Relaxed surfaces of BiNb7 (Im-3m)

Miller indices refer to the conventional cell with roughly a = 6.7 Å. A slab's termination, or an adsorbate's site, needn't be the most stable one. Unless it was free, the lattice is the bulk crystal's, which may come from another functional.

A (110) slab (3 Bi and 21 Nb atoms), relaxed in r2SCAN with the first 8 atoms held:
24
Lattice="5.7911 0 0 -1.9304 5.4599 0 0 0 26.601" pbc="T T F"
Nb 0.965 1.365 12.118
Nb 3.861 1.365 12.118
Nb 0 4.095 12.118
Nb 2.896 4.095 12.118
Bi 0 0 14.483
Nb 2.896 0 14.483
Nb -0.965 2.73 14.483
Nb 1.93 2.73 14.483
Nb 0.849 1.2 7.407
Nb 3.012 4.259 7.407
Nb 3.864 1.362 7.506
Nb -0.004 4.097 7.506
Nb 2.896 0 9.749
Nb -0.965 2.73 9.749
Bi 1.93 2.73 9.693
Nb 0 0 9.759
Nb 3.889 1.345 16.783
Nb -0.028 4.115 16.783
Nb 0.99 1.4 16.909
Nb 2.871 4.06 16.909
Nb 2.896 0 18.941
Nb -0.965 2.73 18.941
Nb 0 0 19.124
Bi 1.93 2.73 19.688

A (211) slab (4 Bi and 28 Nb atoms), relaxed in r2SCAN:
32
Lattice="5.7911 0 0 0 9.4568 0 0 0 25.6998" pbc="T T F"
Nb 0.03 2.473 7.692
Nb 2.639 2.447 7.805
Bi 3.801 9.175 8.299
Nb 0.997 4.697 8.765
Nb 0.896 0.141 8.888
Nb 3.755 4.633 8.902
Nb 1.944 7.14 10.027
Nb 4.86 7.152 10.116
Nb 4.74 2.277 10.176
Nb 1.835 2.433 10.289
Nb 2.917 9.44 11.368
Bi 5.714 4.703 11.516
Nb 2.839 4.766 11.513
Nb 0.021 9.448 11.49
Nb 0.995 7.097 12.757
Nb 3.875 7.091 12.791
Nb 0.935 2.369 12.942
Nb 3.846 2.363 12.909
Nb 4.882 0.038 14.187
Nb 1.91 4.72 14.21
Bi 2.007 9.431 14.184
Nb 4.804 4.711 14.331
Nb 0.095 7.161 15.41
Nb 2.982 7.005 15.523
Nb 2.861 2.424 15.584
Nb 5.778 2.412 15.673
Nb 1.034 4.87 16.812
Nb 3.966 9.361 16.798
Nb 0.933 9.425 16.935
Bi 3.921 4.447 17.4
Nb 5.082 7.175 17.895
Nb 1.901 7.201 18.008

A (100) slab (4 Bi and 28 Nb atoms), relaxed in r2SCAN with the first 16 atoms held:
32
Lattice="6.687 0 0 0 6.687 0 0 0 26.4822" pbc="T T F"
Nb 1.672 1.672 10.733
Nb 5.015 1.672 10.733
Nb 1.672 5.015 10.733
Nb 5.015 5.015 10.733
Bi 0 0 12.405
Nb 3.343 0 12.405
Nb 0 3.343 12.405
Nb 3.343 3.343 12.405
Nb 1.672 1.672 14.077
Nb 5.015 1.672 14.077
Nb 1.672 5.015 14.077
Nb 5.015 5.015 14.077
Nb 0 0 15.749
Nb 3.343 0 15.749
Nb 0 3.343 15.749
Bi 3.343 3.343 15.749
Nb 1.386 1.386 7.479
Nb 5.301 1.386 7.479
Nb 1.386 5.301 7.479
Nb 5.301 5.301 7.479
Bi 3.343 3.343 8.823
Nb 3.343 0 9.041
Nb 0 3.343 9.041
Nb 0 0 9.268
Nb 1.648 1.648 17.455
Nb 5.039 1.648 17.455
Nb 1.648 5.039 17.455
Nb 5.039 5.039 17.455
Nb 3.343 3.343 18.682
Nb 3.343 0 18.948
Nb 0 3.343 18.948
Bi 0 0 19.486

A (321) slab (6 Bi and 42 Nb atoms), relaxed in r2SCAN with the first 16 atoms held:
48
Lattice="5.7911 0 0 -1.9304 14.4455 0 0 0 24.6094" pbc="T T F"
Nb 0.965 3.611 10.964
Nb 3.861 3.611 10.964
Nb 0 10.834 10.964
Nb 2.896 10.834 10.964
Nb 1.93 1.032 11.858
Nb 4.826 1.032 11.858
Nb 0.965 8.255 11.858
Bi 3.861 8.255 11.858
Nb 1.93 5.675 12.751
Nb 4.826 5.675 12.751
Nb 0.965 12.898 12.751
Nb 3.861 12.898 12.751
Bi 0 3.095 13.645
Nb 2.896 3.095 13.645
Nb -0.965 10.318 13.645
Nb 1.93 10.318 13.645
Nb 3.151 13.928 7.488
Nb 3.772 6.709 7.671
Nb 0.587 6.822 7.674
Nb 0.13 13.819 7.688
Bi 1.836 4.022 7.891
Nb 0.891 11.252 8.33
Nb 3.806 11.481 8.346
Nb 4.735 4.242 8.459
Nb 0.056 1.543 9.137
Nb -0.938 8.872 9.117
Nb 2.984 1.616 9.201
Nb 1.834 8.809 9.181
Nb 2.811 6.129 10.07
Nb -0.082 6.227 10.143
Nb -0.942 13.411 10.082
Bi 1.955 13.412 10.065
Nb 3.896 0.572 14.444
Nb -0.007 7.719 14.36
Nb 0.992 0.435 14.512
Nb 2.899 7.68 14.596
Nb 3.956 5.097 15.428
Nb 2.728 12.394 15.372
Nb 1.047 5.201 15.456
Bi -0.212 12.213 15.906
Nb 1.021 9.537 16.101
Nb 1.995 2.497 16.227
Nb 3.902 9.65 16.229
Nb 4.792 2.508 16.361
Nb -0.532 7.184 16.825
Nb 3.051 0.221 16.939
Nb 5.668 0.149 16.994
Bi 2.393 7.096 17.551
